Relaxed surfaces of NaSc6N2 (P-3m1)

Miller indices refer to the conventional cell with roughly a = 3.2 Å, c = 58.0 Å. A slab's termination, or an adsorbate's site, needn't be the most stable one. Unless it was free, the lattice is the bulk crystal's, which may come from another functional.

A (0001) slab (12 N, 6 Na and 36 Sc atoms, net moment 9.6 μB), relaxed in r2SCAN with the first 42 atoms held:
54
Lattice="3.2406 0 0 0 5.6129 0 0 0 69.3975" pbc="T T F"
Sc 0 1.871 12.456
Sc 1.62 4.677 12.456
N 0 0 13.816
N 1.62 2.806 13.816
Sc 1.62 0.935 14.97
Sc 0 3.742 14.97
Sc 0 1.871 17.835
Sc 1.62 4.677 17.835
Sc 1.62 0.935 20.507
Sc 0 3.742 20.507
Sc 0 1.871 23.15
Sc 1.62 4.677 23.15
Sc 1.62 0.935 25.847
Sc 0 3.742 25.847
Sc 0 1.871 28.515
Sc 1.62 4.677 28.515
Sc 1.62 0.935 31.209
Sc 0 3.742 31.209
Sc 0 1.871 33.877
Sc 1.62 4.677 33.877
Sc 1.62 0.935 36.573
Sc 0 3.742 36.573
Sc 0 1.871 39.216
Sc 1.62 4.677 39.216
Sc 1.62 0.935 41.889
Sc 0 3.742 41.889
Sc 0 1.871 44.753
Sc 1.62 4.677 44.753
N 0 0 45.907
N 1.62 2.806 45.907
Sc 1.62 0.935 47.267
Sc 0 3.742 47.267
N 0 1.871 48.537
N 1.62 4.677 48.537
Sc 0 0 49.767
Sc 1.62 2.806 49.767
N 1.62 0.935 51.181
N 0 3.742 51.181
Sc 0 1.871 52.273
Sc 1.62 4.677 52.273
Na 1.62 0.935 55.385
Na 0 3.742 55.385
Sc 1.62 0.935 7.456
Sc 3.24 3.742 7.456
N 3.24 1.871 8.543
N 1.62 4.677 8.543
Sc 0 0 9.957
Sc 1.62 2.806 9.957
N 1.62 0.935 11.187
N 0 3.742 11.187
Na 3.229 5.577 58.438
Na 1.57 2.77 60.042
Na 3.085 5.576 62.008
Na 1.433 2.77 63.762

A (10-13) slab (24 N, 12 Na and 72 Sc atoms, net moment 8.3 μB), relaxed in r2SCAN with the first 52 atoms held:
108
Lattice="3.2406 0 0 1.6203 58.221 0 0 0 28.7823" pbc="T T F"
Sc 3.241 34.06 11.659
Sc 3.241 47.386 11.716
Sc 1.62 42.29 11.916
N 3.241 11.002 12.071
Sc 1.62 17.758 12.113
N 1.62 5.648 12.234
Sc 3.241 25.816 12.345
Sc 3.241 39.32 12.428
N 1.62 46.034 12.464
Sc 1.62 9.521 12.8
Sc 1.62 23.041 12.885
Sc 3.241 4.432 13.002
Sc 1.62 49.731 13.004
Na 3.241 56.192 13.003
Sc 3.241 31.122 13.12
Sc 3.241 44.642 13.206
N 3.241 8.129 13.542
Sc 1.62 14.843 13.578
Sc 1.62 28.347 13.66
N 3.241 48.515 13.772
Sc 3.241 36.405 13.893
N 1.62 43.161 13.935
Sc 3.241 11.873 14.089
Sc 1.62 6.777 14.29
Sc 1.62 20.103 14.346
Na 3.241 1.082 14.403
Sc 1.62 33.654 14.436
Na 3.241 52.674 14.379
Sc 1.62 46.98 14.493
Sc 3.241 41.884 14.693
N 1.62 10.596 14.848
Sc 3.241 17.352 14.89
N 3.241 5.242 15.011
Sc 1.62 25.41 15.122
Sc 1.62 38.914 15.205
N 3.241 45.628 15.24
Sc 3.241 9.115 15.577
Sc 3.241 22.635 15.662
Sc 1.62 4.026 15.778
Sc 3.241 49.325 15.781
Na 1.62 55.786 15.78
Sc 1.62 30.716 15.897
Sc 1.62 44.236 15.982
N 1.62 7.723 16.319
Sc 3.241 14.437 16.355
Sc 3.241 27.941 16.437
N 1.62 48.109 16.548
Sc 1.62 35.999 16.67
N 3.241 42.755 16.711
Sc 1.62 11.467 16.866
Sc 3.241 6.371 17.067
Sc 3.241 19.697 17.123
Sc 1.62 50.154 7.446
Na 3.241 53.269 7.993
Sc 1.62 15.598 8.061
N 3.241 49.068 8.215
Sc 3.241 12.564 8.701
Sc 1.62 20.924 8.784
Sc 1.62 47.644 9.106
Sc 3.241 18.121 9.325
N 1.62 11.366 9.364
Sc 1.62 26.25 9.609
Na 1.62 56.442 9.669
N 3.241 46.334 9.776
Sc 3.241 23.451 10.125
Sc 3.241 9.9 10.196
Sc 3.241 50.085 10.16
Sc 1.62 31.514 10.379
Sc 1.62 45.003 10.562
Sc 3.241 15.227 10.731
N 1.62 8.538 10.851
Sc 3.241 28.738 10.919
N 1.62 48.834 10.962
Sc 1.62 36.812 11.14
Na 1.62 1.375 11.239
Na 1.62 53.129 11.238
N 3.241 43.545 11.268
Sc 1.62 12.337 11.359
Sc 3.241 20.516 11.504
Sc 3.241 7.15 11.598
Sc 3.241 46.606 17.185
Sc 3.241 33.241 17.278
Sc 1.62 41.42 17.423
Na 1.62 0.628 17.544
N 3.241 10.212 17.515
Na 1.62 52.381 17.543
Sc 1.62 16.944 17.642
N 1.62 4.923 17.82
Sc 3.241 25.019 17.864
N 1.62 45.219 17.931
Sc 3.241 38.53 18.051
Sc 1.62 8.754 18.22
Sc 1.62 22.243 18.404
Sc 3.241 3.672 18.623
Sc 3.241 43.857 18.586
Sc 3.241 30.306 18.657
N 3.241 7.423 19.006
Na 3.241 55.536 19.114
Sc 1.62 27.507 19.173
N 1.62 42.391 19.418
Sc 3.241 35.636 19.457
Sc 1.62 6.113 19.677
Sc 1.62 32.833 19.998
Sc 3.241 41.193 20.081
N 3.241 4.689 20.568
Sc 1.62 38.159 20.721
Na 3.241 0.488 20.789
Sc 1.62 3.603 21.336

A (0001) slab (6 N, 3 Na and 18 Sc atoms, net moment 4.4 μB), relaxed in r2SCAN with the first 22 atoms held:
27
Lattice="3.2406 0 0 -1.6203 2.8064 0 0 0 69.2277" pbc="T T F"
Sc 0 0 13.068
N 1.62 0.935 14.298
Sc 0 1.871 15.568
N 0 0 16.928
Sc 1.62 0.935 18.082
Sc 0 1.871 20.946
Sc 1.62 0.935 23.619
Sc 0 1.871 26.262
Sc 1.62 0.935 28.958
Sc 0 1.871 31.626
Sc 1.62 0.935 34.32
Sc 0 1.871 36.988
Sc 1.62 0.935 39.684
Sc 0 1.871 42.328
Sc 1.62 0.935 45
Sc 0 1.871 47.864
N 0 0 49.018
Sc 1.62 0.935 50.379
N 0 1.871 51.648
Sc 0 0 52.878
N 1.62 0.935 54.293
Sc 0 1.871 55.385
Na 0 1.871 7.504
Sc 1.62 0.935 10.562
N 0 1.871 11.657
Na 1.62 0.935 58.475
Na 0 0 61.713

A (0001) slab (12 N, 6 Na and 36 Sc atoms, net moment 8.3 μB), relaxed in r2SCAN:
54
Lattice="3.2406 0 0 0 5.6129 0 0 0 72.509" pbc="T T F"
Na 0 4.65 7.844
Na 0 1.844 10.475
Na 1.62 4.65 10.954
Sc 1.62 0.942 13.824
Sc 0 3.742 13.849
N 0 1.87 14.922
N 1.62 4.684 14.931
Sc 0 0.004 16.339
Sc 1.62 2.807 16.344
N 1.62 0.939 17.571
N 0 3.744 17.57
Sc 0 1.873 18.842
Sc 1.62 4.68 18.841
N 0 0.002 20.199
N 1.62 2.809 20.2
Sc 1.62 0.938 21.357
Sc 0 3.745 21.356
Sc 0 1.872 24.218
Sc 1.62 4.678 24.218
Sc 1.62 0.936 26.892
Sc 0 3.742 26.892
Sc 0 1.872 29.539
Sc 1.62 4.678 29.539
Sc 1.62 0.936 32.238
Sc 0 3.742 32.238
Sc 0 1.871 34.909
Sc 1.62 4.678 34.909
Sc 1.62 0.935 37.6
Sc 0 3.742 37.6
Sc 0 1.871 40.271
Sc 1.62 4.677 40.271
Sc 1.62 0.935 42.97
Sc 0 3.741 42.97
Sc 0 1.871 45.617
Sc 1.62 4.677 45.617
Sc 1.62 0.935 48.291
Sc 0 3.741 48.291
Sc 0 1.869 51.152
Sc 1.62 4.675 51.153
N 1.62 2.804 52.31
N 0 5.61 52.309
Sc 1.62 0.933 53.667
Sc 0 3.739 53.668
N 0 1.867 54.939
N 1.62 4.676 54.939
Sc 1.62 2.802 56.17
Sc 0 5.612 56.165
N 1.62 0.937 57.587
N 0 3.735 57.578
Sc 0 1.864 58.686
Sc 1.62 4.677 58.66
Na 0 3.769 61.555
Na 1.62 0.962 62.034
Na 1.62 3.769 64.665

A (10-12) slab (24 N, 12 Na and 72 Sc atoms, net moment 10.4 μB), relaxed in r2SCAN with the first 53 atoms held:
108
Lattice="3.2406 0 0 0 57.8818 0 0 0 28.7901" pbc="T T F"
Sc 1.62 37.344 11.77
Sc 0 29.284 11.925
Sc 0 47.936 11.862
Sc 0 10.438 11.969
Sc 1.62 42.855 12.307
Sc 1.62 5.365 12.414
Sc 0 34.623 12.445
Sc 0 15.791 12.49
N 1.62 46.621 12.674
Na 0 56.793 12.725
N 1.62 9.084 12.776
Sc 0 21.082 13.006
Sc 0 39.913 12.96
Sc 1.62 50.34 13.036
Sc 1.62 12.85 13.143
Sc 0 26.421 13.526
Sc 0 45.266 13.482
Sc 0 7.769 13.588
Sc 1.62 18.36 13.68
N 0 49.162 13.862
Na 1.62 2.087 13.975
N 0 11.611 13.963
Sc 0 31.758 14.046
Sc 1.62 23.675 14.198
N 1.62 43.822 14.281
Na 0 53.346 14.269
N 1.62 6.27 14.382
Sc 0 37.072 14.563
Sc 1.62 29.012 14.718
Sc 1.62 47.663 14.655
Sc 1.62 10.166 14.762
Sc 0 42.583 15.1
Sc 0 5.093 15.207
Sc 1.62 34.35 15.238
Sc 1.62 15.519 15.283
N 0 46.349 15.467
Na 1.62 56.521 15.518
N 0 8.812 15.57
Sc 1.62 20.81 15.799
Sc 1.62 39.641 15.754
Sc 0 50.068 15.83
Sc 0 12.578 15.937
Sc 1.62 26.149 16.319
Sc 1.62 44.994 16.275
Sc 1.62 7.497 16.381
Sc 0 18.088 16.473
N 1.62 48.89 16.655
Na 0 1.814 16.768
N 1.62 11.338 16.756
Sc 1.62 31.486 16.839
Sc 0 23.403 16.991
N 0 43.55 17.074
Na 1.62 53.074 17.062
Sc 1.62 50.494 7.463
Sc 1.62 13.208 7.768
Na 0 53.63 7.853
N 0 49.448 8.284
N 0 12.062 8.44
Sc 1.62 48.069 9.244
Sc 1.62 10.645 9.358
Na 1.62 56.876 9.38
Sc 1.62 15.942 9.647
N 0 46.792 9.974
N 0 9.322 10.079
Sc 0 50.558 10.18
Sc 1.62 21.395 10.265
Sc 0 13.162 10.419
Na 0 2.241 10.78
Sc 1.62 26.685 10.763
Sc 1.62 45.5 10.824
Sc 1.62 8.014 10.911
Sc 0 18.633 10.913
N 1.62 49.346 11.041
Na 1.62 53.647 11.114
N 1.62 11.823 11.17
Sc 1.62 32.03 11.287
Sc 0 23.947 11.441
N 0 44.078 11.599
N 0 6.566 11.705
N 0 6.071 17.196
Sc 0 9.939 17.447
Sc 1.62 36.795 17.419
Sc 0 47.42 17.363
Sc 0 28.738 17.581
Sc 1.62 42.251 17.851
Sc 0 15.448 18.041
Sc 1.62 4.847 18.051
Sc 0 34.066 18.114
N 1.62 46.07 18.174
N 1.62 8.601 18.282
Sc 0 20.596 18.549
Sc 0 39.396 18.631
Na 0 56.345 18.742
Sc 0 44.742 18.895
Sc 0 7.336 19.001
Sc 0 25.886 19.085
Sc 1.62 17.877 19.238
Sc 0 31.205 19.632
Sc 1.62 23.154 19.752
N 1.62 43.32 19.797
N 1.62 5.94 19.953
Na 1.62 1.772 20.093
Sc 0 36.568 20.199
Sc 1.62 28.428 20.319
Sc 0 42.157 20.519
Sc 0 4.887 20.762
Sc 1.62 33.787 20.852
Sc 1.62 39.16 21.315

A (10-11) slab (24 N, 12 Na and 72 Sc atoms, net moment 13.2 μB), relaxed in r2SCAN with the first 58 atoms held:
108
Lattice="3.2406 0 0 1.6203 57.6774 0 0 0 29.4303" pbc="T T F"
N 1.62 7.158 11.809
Sc 1.62 45.928 11.825
Sc 1.62 11.067 12
N 1.62 49.837 12.015
Na 1.62 54.036 12.22
Sc 1.62 16.439 12.261
Sc 1.62 21.749 12.52
Sc 3.241 6.021 12.69
N 3.241 44.524 12.693
Sc 1.62 27.106 12.781
N 3.241 9.753 12.872
Sc 3.241 48.379 12.881
Sc 1.62 32.462 13.042
Sc 3.241 13.533 13.056
Sc 3.241 19.063 13.326
Sc 1.62 37.795 13.302
Na 3.241 57.268 13.314
Sc 3.241 24.396 13.585
Sc 1.62 43.325 13.571
Sc 1.62 8.479 13.747
Sc 3.241 29.752 13.846
N 1.62 47.105 13.755
N 1.62 12.335 13.934
Sc 1.62 50.837 13.937
Sc 3.241 35.109 14.107
Na 3.241 2.822 14.408
Sc 3.241 40.419 14.366
N 3.241 7.021 14.612
Sc 3.241 45.791 14.628
Sc 3.241 10.93 14.803
N 3.241 49.701 14.818
Na 3.241 53.899 15.023
Sc 3.241 16.303 15.064
Sc 3.241 21.612 15.323
Sc 1.62 5.885 15.493
N 1.62 44.387 15.496
Sc 3.241 26.97 15.584
N 1.62 9.617 15.675
Sc 1.62 48.242 15.684
Sc 3.241 32.326 15.845
Sc 1.62 13.396 15.859
Sc 1.62 18.926 16.129
Sc 3.241 37.659 16.105
Na 1.62 57.131 16.117
Sc 1.62 24.259 16.389
Sc 3.241 43.189 16.374
Sc 3.241 8.343 16.55
Sc 1.62 29.615 16.649
N 3.241 46.968 16.558
N 3.241 12.198 16.738
Sc 3.241 50.7 16.74
Sc 1.62 34.973 16.91
Na 1.62 2.686 17.211
Sc 1.62 40.282 17.169
N 1.62 6.884 17.415
Sc 1.62 45.654 17.431
Sc 1.62 10.794 17.606
N 1.62 49.564 17.621
Sc 3.241 13.644 7.672
N 1.62 12.532 8.395
Sc 1.62 50.851 8.389
Na 3.241 53.966 8.883
N 3.241 49.829 9.25
Sc 3.241 11.155 9.38
Sc 3.241 16.459 9.414
Sc 3.241 21.929 9.767
Sc 3.241 27.243 10.009
Na 1.62 57.229 10.038
N 1.62 9.877 10.154
Sc 1.62 48.501 10.249
Sc 1.62 13.719 10.323
Sc 3.241 32.562 10.277
Sc 1.62 19.204 10.548
Sc 3.241 37.868 10.53
Sc 1.62 24.535 10.817
Sc 3.241 8.581 11.035
N 3.241 47.219 11.001
N 3.241 12.417 11.137
Sc 1.62 29.871 11.075
Sc 3.241 51.006 11.104
Na 1.62 2.828 11.236
Sc 1.62 35.182 11.351
Sc 1.62 40.354 11.607
Sc 1.62 16.367 17.824
Sc 1.62 21.539 18.08
Na 1.62 53.894 18.194
Sc 3.241 5.715 18.326
N 3.241 44.304 18.294
N 3.241 9.502 18.429
Sc 1.62 26.851 18.355
Sc 3.241 48.14 18.396
Sc 1.62 32.187 18.613
Sc 3.241 18.853 18.901
Sc 1.62 37.517 18.882
Sc 1.62 43.003 19.108
Sc 1.62 8.221 19.182
Sc 3.241 24.159 19.153
N 1.62 46.845 19.276
Sc 3.241 29.479 19.421
Na 3.241 57.17 19.392
Sc 3.241 34.792 19.664
Sc 3.241 40.263 20.016
Sc 3.241 45.566 20.05
N 3.241 6.892 20.181
Na 3.241 2.755 20.547
Sc 1.62 5.87 21.041
N 1.62 44.189 21.035
Sc 3.241 43.078 21.758

A (01-12) slab (24 N, 12 Na and 72 Sc atoms, net moment 18.6 μB), relaxed in r2SCAN with the first 42 atoms held:
108
Lattice="3.2406 0 0 0 57.8818 0 0 0 25.764" pbc="T T F"
Sc 1.62 16.789 10.79
Sc 0 24.854 10.944
Na 1.62 54.525 10.873
Sc 0 43.853 10.972
Sc 1.62 11.436 11.311
N 1.62 50.341 11.28
Na 0 0 11.485
Sc 0 19.54 11.461
Sc 0 38.342 11.509
N 1.62 7.54 11.691
Sc 1.62 46.446 11.66
Sc 0 14.029 11.998
Sc 0 33.028 12.027
Na 1.62 3.357 12.098
Sc 1.62 41.093 12.181
Sc 0 49.024 12.348
N 0 10.263 12.365
Sc 0 27.691 12.547
Sc 0 6.544 12.728
Sc 1.62 35.802 12.697
N 0 45.183 12.723
N 1.62 12.971 13.041
Sc 1.62 51.61 13.036
Sc 0 22.352 13.067
Sc 1.62 30.463 13.217
Sc 1.62 9.13 13.416
N 1.62 47.891 13.399
Sc 0 17.061 13.583
Sc 1.62 25.126 13.737
Na 0 54.797 13.666
Sc 1.62 44.125 13.766
Sc 0 11.708 14.104
N 0 50.614 14.073
Na 1.62 0.272 14.279
Sc 1.62 19.812 14.255
Sc 1.62 38.614 14.303
N 0 7.813 14.484
Sc 0 46.718 14.453
Sc 1.62 14.301 14.792
Sc 1.62 33.3 14.82
Na 0 3.629 14.891
Sc 0 41.365 14.974
Sc 1.62 49.34 7.244
Sc 0 21.839 7.5
Na 0 53.545 7.565
Sc 1.62 29.874 7.764
N 1.62 12.445 7.895
Sc 0 16.704 8.024
N 1.62 47.481 8.033
Sc 1.62 8.506 8.109
Sc 1.62 24.516 8.15
Na 1.62 57.113 8.234
Sc 1.62 43.465 8.362
Sc 0 11.368 8.454
N 0 49.958 8.531
Sc 1.62 19.295 8.727
Sc 1.62 38.115 8.737
Sc 0 46.363 8.79
Na 0 2.806 8.922
N 0 7.334 8.988
Sc 1.62 13.793 9.243
Sc 1.62 32.712 9.199
Sc 0 40.841 9.438
N 1.62 9.921 9.603
Sc 1.62 27.378 9.711
Sc 1.62 48.727 9.797
Sc 0 35.547 9.931
N 1.62 44.879 9.89
Sc 1.62 6.229 9.952
Sc 0 51.279 10.112
Sc 1.62 22.069 10.231
N 0 12.73 10.336
Sc 0 30.164 10.404
Sc 0 8.862 10.676
N 0 47.576 10.662
N 1.62 10.578 15.102
Sc 1.62 49.292 15.088
Sc 1.62 27.99 15.36
N 1.62 45.424 15.428
Sc 0 36.085 15.533
Sc 1.62 6.875 15.652
Sc 1.62 22.607 15.833
Sc 0 51.925 15.812
N 0 13.275 15.874
Sc 0 9.427 15.967
Sc 0 30.776 16.053
N 0 48.232 16.161
Sc 1.62 17.312 16.326
Sc 0 44.361 16.521
Sc 0 25.442 16.565
N 1.62 50.82 16.776
Na 1.62 55.348 16.842
Sc 1.62 11.791 16.974
Sc 0 20.039 17.027
Sc 0 38.859 17.037
N 1.62 8.196 17.233
Sc 1.62 46.786 17.31
Sc 0 14.689 17.403
Na 0 1.041 17.53
Sc 0 33.638 17.614
N 0 10.673 17.731
Sc 1.62 41.45 17.74
Sc 0 49.648 17.655
N 0 45.709 17.869
Sc 0 28.28 18
Na 1.62 4.609 18.199
Sc 1.62 36.315 18.264
Sc 0 8.814 18.52

A (01-13) slab (24 N, 12 Na and 72 Sc atoms, net moment 10.6 μB), relaxed in r2SCAN with the first 41 atoms held:
108
Lattice="3.2406 0 0 -1.6203 58.221 0 0 0 26.0183" pbc="T T F"
Sc 0 11.82 11.005
Sc 0 36.225 11.22
N 0 48.333 11.341
Na 1.62 55.245 11.276
Sc 1.62 28.116 11.459
N 0 7.947 11.571
Sc 1.62 14.443 11.567
Na 1.62 0.406 11.727
Sc 0 44.589 11.888
N 1.62 51.085 11.884
Sc 0 30.917 11.995
N 1.62 10.699 12.114
Na 0 3.788 12.179
Sc 1.62 22.808 12.235
Sc 1.62 47.212 12.45
Sc 1.62 7.002 12.654
N 0 13.437 12.659
Sc 0 39.111 12.689
Sc 0 25.611 12.771
Sc 1.62 17.548 13.004
Sc 0 49.821 13.014
Sc 0 9.618 13.217
Sc 1.62 41.89 13.228
Sc 0 20.328 13.543
Sc 0 33.827 13.461
N 0 46.002 13.573
Sc 1.62 52.436 13.578
Sc 1.62 12.226 13.782
Sc 1.62 36.63 13.997
N 1.62 48.739 14.118
Na 0 55.651 14.053
Sc 0 28.522 14.236
N 1.62 8.353 14.348
Sc 0 14.849 14.344
Na 0 0.812 14.504
Sc 1.62 44.995 14.665
N 0 51.491 14.661
Sc 1.62 31.323 14.772
N 0 11.105 14.891
Na 1.62 4.194 14.956
Sc 0 23.214 15.012
Sc 1.62 16.721 7.453
Sc 1.62 40.869 7.81
Sc 0 8.719 7.916
Sc 0 32.962 7.927
Sc 1.62 50.012 7.877
Na 0 53.688 7.864
Sc 0 19.384 7.976
Sc 1.62 11.457 8.374
Sc 1.62 35.672 8.418
N 0 45.164 8.411
Na 1.62 57.513 8.518
Sc 0 27.75 8.713
N 1.62 48.22 8.702
N 1.62 7.626 8.854
Sc 0 14.155 8.889
Na 1.62 3.055 9.028
Sc 1.62 44.262 9.027
N 0 50.692 9.115
N 0 10.315 9.311
Sc 1.62 30.492 9.265
Sc 0 22.396 9.437
Sc 0 46.939 9.354
Sc 0 6.556 9.892
N 1.62 13.02 9.876
Sc 1.62 38.583 9.87
Sc 1.62 25.241 10.023
Sc 0 17.115 10.155
Sc 0 41.274 10.402
Sc 1.62 49.37 10.44
Sc 1.62 9.175 10.5
Sc 1.62 33.404 10.629
Sc 1.62 19.921 10.706
Sc 0 51.976 10.699
N 1.62 45.538 10.95
Sc 0 47.603 15.186
N 1.62 13.874 15.295
Sc 0 7.465 15.538
Sc 1.62 39.565 15.511
Sc 1.62 26.05 15.587
Sc 0 18.112 15.703
Sc 1.62 50.259 15.729
Sc 1.62 10.071 15.791
Sc 0 42.343 15.99
Sc 1.62 34.221 16.212
Sc 1.62 20.808 16.316
Sc 0 52.876 16.344
N 1.62 46.401 16.362
Sc 0 37.118 16.777
Sc 0 12.51 16.858
N 0 49.121 16.901
Sc 1.62 28.973 16.96
N 0 8.759 17.117
Sc 1.62 15.165 17.141
Na 1.62 56.379 17.203
Sc 0 45.301 17.329
N 1.62 51.807 17.371
N 1.62 11.236 17.523
Sc 0 31.714 17.515
Na 1.62 1.917 17.715
N 0 14.314 17.798
Sc 1.62 23.833 17.764
Sc 1.62 47.999 17.847
Sc 0 40.086 18.194
Sc 0 26.523 18.296
Sc 0 50.707 18.322
Na 0 5.724 18.361
Sc 1.62 9.444 18.355

A (10-12) slab (24 N, 12 Na and 72 Sc atoms, net moment 19.1 μB), relaxed in r2SCAN with the first 38 atoms held:
108
Lattice="3.2406 0 0 0 57.8818 0 0 0 25.9204" pbc="T T F"
Sc 0 43.127 11.146
Sc 0 5.637 11.252
Sc 1.62 16.064 11.328
Sc 1.62 34.895 11.283
N 0 46.893 11.512
N 0 9.356 11.615
Na 1.62 57.065 11.564
Sc 1.62 21.354 11.844
Sc 1.62 40.185 11.799
Sc 0 50.612 11.875
Sc 0 13.122 11.982
Sc 1.62 45.539 12.32
Sc 1.62 8.041 12.427
Sc 1.62 26.693 12.364
Sc 0 18.633 12.519
N 1.62 49.434 12.7
Na 0 2.359 12.813
N 1.62 11.883 12.801
Sc 1.62 32.03 12.884
Sc 0 23.947 13.036
N 0 44.094 13.12
Na 1.62 53.618 13.108
N 0 6.543 13.221
Sc 1.62 37.344 13.402
Sc 0 47.936 13.494
Sc 0 10.438 13.6
Sc 0 29.284 13.556
Sc 1.62 42.855 13.939
Sc 1.62 5.365 14.046
Sc 0 15.791 14.122
Sc 0 34.623 14.077
N 1.62 46.621 14.306
N 1.62 9.084 14.408
Na 0 56.793 14.357
Sc 0 21.082 14.637
Sc 0 39.913 14.592
Sc 1.62 50.34 14.668
Sc 1.62 12.85 14.775
Na 1.62 53.123 6.725
Sc 0 24.526 7.578
Sc 1.62 37.78 7.832
N 0 44.359 7.94
N 0 6.861 8.024
Sc 0 29.807 8.082
Sc 0 48.416 8.131
Na 0 56.94 8.086
Sc 0 10.924 8.251
Sc 1.62 43.343 8.304
Sc 1.62 5.863 8.404
Sc 0 35.163 8.503
Sc 0 16.36 8.588
N 1.62 47.281 8.785
N 1.62 9.766 8.897
Sc 0 21.685 9.003
Sc 0 40.264 9.031
Sc 1.62 50.924 9.202
Sc 1.62 13.494 9.332
Sc 0 45.704 9.449
Sc 0 8.222 9.545
Sc 0 26.991 9.532
Na 1.62 2.462 9.599
Sc 1.62 18.887 9.768
N 0 49.665 9.902
N 0 12.164 9.994
Sc 0 32.304 10.045
Na 0 53.968 9.977
Sc 1.62 24.23 10.222
N 1.62 44.356 10.415
N 1.62 6.802 10.502
Sc 0 37.586 10.557
Sc 1.62 29.551 10.733
Sc 1.62 48.184 10.762
Sc 1.62 10.69 10.877
Sc 0 45.287 15.044
Sc 0 7.793 15.159
Sc 0 26.426 15.187
Sc 1.62 18.391 15.364
N 0 49.175 15.418
N 0 11.621 15.505
Sc 0 31.747 15.699
Na 1.62 2.008 15.944
Sc 1.62 23.673 15.875
N 1.62 43.813 15.927
N 1.62 6.312 16.018
Sc 0 37.09 16.153
Na 0 53.515 16.322
Sc 1.62 28.986 16.389
Sc 1.62 47.755 16.376
Sc 1.62 10.273 16.471
Sc 0 42.483 16.588
Sc 0 5.053 16.718
Sc 1.62 15.713 16.889
Sc 1.62 34.291 16.917
N 0 46.211 17.023
N 0 8.696 17.136
Sc 1.62 39.617 17.333
Sc 1.62 20.814 17.417
Sc 0 50.114 17.517
Sc 0 12.634 17.616
Sc 1.62 45.053 17.67
Sc 1.62 7.561 17.789
Sc 1.62 26.17 17.839
Na 1.62 56.919 17.835
N 1.62 49.116 17.897
N 1.62 11.618 17.98
Sc 0 18.197 18.088
Sc 1.62 31.451 18.342
Na 0 2.854 19.196

A (01-13) slab (24 N, 12 Na and 72 Sc atoms, net moment 8.3 μB), relaxed in r2SCAN with the first 40 atoms held:
108
Lattice="3.2406 0 0 -1.6203 58.221 0 0 0 25.8047" pbc="T T F"
Sc 0 36.225 11.006
N 0 48.333 11.127
Na 1.62 55.245 11.063
Sc 1.62 28.116 11.246
N 0 7.947 11.357
Sc 1.62 14.443 11.353
Na 1.62 0.406 11.514
Sc 0 44.589 11.675
N 1.62 51.085 11.671
Sc 0 30.917 11.782
N 1.62 10.699 11.9
Na 0 3.788 11.965
Sc 1.62 22.808 12.022
Sc 1.62 47.212 12.237
Sc 1.62 7.002 12.441
N 0 13.437 12.446
Sc 0 39.111 12.475
Sc 0 25.611 12.557
Sc 1.62 17.548 12.79
Sc 0 49.821 12.801
Sc 0 9.618 13.004
Sc 1.62 41.89 13.014
Sc 0 33.827 13.247
Sc 0 20.328 13.329
N 0 46.002 13.359
Sc 1.62 52.436 13.364
Sc 1.62 12.226 13.568
Sc 1.62 36.63 13.783
Na 0 55.651 13.84
N 1.62 48.739 13.904
Sc 0 28.522 14.023
N 1.62 8.353 14.134
Sc 0 14.849 14.13
Na 0 0.812 14.291
N 0 51.491 14.448
Sc 1.62 44.995 14.452
Sc 1.62 31.323 14.559
Na 1.62 4.194 14.742
N 0 11.105 14.677
Sc 0 23.214 14.798
Sc 1.62 40.871 7.596
Sc 0 8.732 7.697
Sc 0 32.958 7.715
Sc 1.62 50.012 7.664
Na 0 53.715 7.658
Sc 0 19.352 7.824
Sc 1.62 11.441 8.173
Sc 1.62 35.67 8.205
N 0 45.164 8.198
Na 1.62 57.528 8.305
Sc 0 27.737 8.505
N 1.62 48.22 8.488
N 1.62 7.632 8.647
Sc 0 14.138 8.688
Na 1.62 3.061 8.816
Sc 1.62 44.262 8.813
N 0 50.691 8.902
N 0 10.318 9.117
Sc 1.62 30.485 9.051
Sc 0 46.939 9.139
Sc 0 22.322 9.241
Sc 0 6.563 9.674
N 1.62 13.037 9.658
Sc 1.62 38.582 9.656
Sc 1.62 25.221 9.804
Sc 0 17.095 10.03
Sc 0 41.273 10.188
Sc 1.62 49.369 10.226
Sc 1.62 9.18 10.29
Sc 1.62 33.404 10.416
Sc 1.62 19.874 10.507
Sc 0 51.976 10.484
N 1.62 45.537 10.737
Sc 0 11.836 10.832
Sc 0 47.602 14.973
N 1.62 13.901 15.067
Sc 0 7.462 15.321
Sc 1.62 39.565 15.298
Sc 1.62 26.034 15.389
Sc 1.62 50.259 15.515
Sc 1.62 10.069 15.579
Sc 0 18.165 15.616
Sc 0 42.344 15.775
Sc 1.62 34.217 16.001
Sc 1.62 20.857 16.149
N 1.62 46.402 16.147
Sc 0 52.876 16.131
Sc 0 37.116 16.564
Sc 0 12.499 16.666
N 0 49.121 16.688
Sc 1.62 28.953 16.753
N 0 8.748 16.903
Sc 1.62 15.177 16.991
Na 1.62 56.378 16.989
Sc 0 45.3 17.117
N 1.62 51.807 17.158
N 1.62 11.219 17.317
Sc 0 31.702 17.3
Na 1.62 1.911 17.499
N 0 14.274 17.607
Sc 1.62 23.769 17.6
Sc 1.62 47.998 17.632
Sc 0 40.087 17.981
Na 0 5.723 18.146
Sc 1.62 9.426 18.141
Sc 0 26.48 18.09
Sc 0 50.706 18.107
Sc 1.62 18.568 18.209
